Relaxed crystal structures

La2MgSnO6 (P21/c), relaxed in r2SCAN:
{"group": "P2_1/n", "cell": {"a": 5.64, "b": 5.732, "c": 8.032, "beta": 90.14}, "sites": [["La", "4e", 0.4894, 0.0412, 0.2504], ["Mg", "2a", 0, 0, 0], ["Sn", "2d", 0, 0, 0.5], ["O", "4e", 0.2093, 0.2936, 0.0481], ["O", "4e", 0.2055, 0.2905, 0.4507], ["O", "4e", 0.591, 0.4733, 0.2484]]}

CaHgSn2O6 (Pmn21), relaxed in r2SCAN:
{"group": "Pmn2_1", "cell": {"a": 7.939, "b": 5.658, "c": 5.546}, "sites": [["Ca", "2a", 0, 0.8056, 0.488], ["Hg", "2a", 0, 0.2772, 0.0073], ["Sn", "4b", 0.2485, 0.7413, 0.0024], ["O", "2a", 0, 0.2142, 0.6024], ["O", "2a", 0, 0.7091, 0.8964], ["O", "4b", 0.3024, 0.9553, 0.7061], ["O", "4b", 0.1938, 0.5533, 0.3084]]}

SrHgSn2O6 (Pmn21), relaxed in r2SCAN:
{"group": "Pmn2_1", "cell": {"a": 8.021, "b": 5.707, "c": 5.64}, "sites": [["Sr", "2a", 0, 0.782, 0.492], ["Hg", "2a", 0, 0.2771, 0.0094], ["Sn", "4b", 0.2489, 0.746, 0.0009], ["O", "2a", 0, 0.2311, 0.6043], ["O", "2a", 0, 0.7202, 0.9207], ["O", "4b", 0.2993, 0.9592, 0.7082], ["O", "4b", 0.2014, 0.529, 0.2816]]}

SrHgSn2O6 (R32), relaxed in r2SCAN:
{"group": "R32", "cell": {"a": 5.671, "c": 13.954}, "sites": [["Hg", "3a", 0, 0, 0], ["Sr", "3b", 0, 0, 0.5], ["Sn", "6c", 0, 0, 0.2483], ["O", "9d", 0.4048, 0, 0], ["O", "9e", 0.5725, 0, 0.5]]}

LaAgSn2O6 (Pmn21), relaxed in r2SCAN:
{"group": "Pmn2_1", "cell": {"a": 8.032, "b": 5.721, "c": 5.647}, "sites": [["La", "2a", 0, 0.7968, 0.492], ["Ag", "2a", 0, 0.2601, 0.0038], ["Sn", "4b", 0.2496, 0.741, 0.0019], ["O", "2a", 0, 0.2279, 0.5808], ["O", "2a", 0, 0.7311, 0.9123], ["O", "4b", 0.2907, 0.9679, 0.7205], ["O", "4b", 0.2024, 0.5466, 0.2996]]}

La2ZnSnO6 (P21/c), relaxed in r2SCAN:
{"group": "P2_1/n", "cell": {"a": 5.647, "b": 5.777, "c": 8.051, "beta": 90.26}, "sites": [["La", "4e", 0.4879, 0.0469, 0.2507], ["Zn", "2a", 0, 0, 0], ["Sn", "2d", 0, 0, 0.5], ["O", "4e", 0.2074, 0.2987, 0.0494], ["O", "4e", 0.2, 0.2916, 0.4485], ["O", "4e", 0.5949, 0.4701, 0.247]]}

Ac2MgSnO6 (P21/c), relaxed in r2SCAN:
{"group": "P2_1/n", "cell": {"a": 5.771, "b": 5.756, "c": 8.136, "beta": 90.04}, "sites": [["Ac", "4e", 0.4942, 0.0219, 0.2503], ["Mg", "2a", 0, 0, 0], ["Sn", "2d", 0, 0, 0.5], ["O", "4e", 0.2264, 0.2765, 0.0379], ["O", "4e", 0.2228, 0.2747, 0.4617], ["O", "4e", 0.5705, 0.4877, 0.2484]]}

SrHgSn2O6 (Pmc21), relaxed in r2SCAN:
{"group": "Pmc2_1", "cell": {"a": 8.047, "b": 5.653, "c": 5.67}, "sites": [["Sr", "2a", 0, 0.2386, 0.035], ["Hg", "2b", 0.5, 0.2473, 0.9801], ["Sn", "4c", 0.2535, 0.7522, -0.0004], ["O", "2a", 0, 0.3274, 0.4853], ["O", "2b", 0.5, 0.1555, 0.5426], ["O", "4c", 0.2955, 0.4453, 0.1927], ["O", "4c", 0.205, 0.036, 0.7834]]}

BaSn(BO3)2 (R-3), relaxed in r2SCAN:
{"group": "R-3", "cell": {"a": 5.039, "c": 17.63}, "sites": [["Ba", "3a", 0, 0, 0], ["Sn", "3b", 0, 0, 0.5], ["B", "6c", 0, 0, 0.2315], ["O", "18f", 0.2332, -0.0666, 0.2354]]}
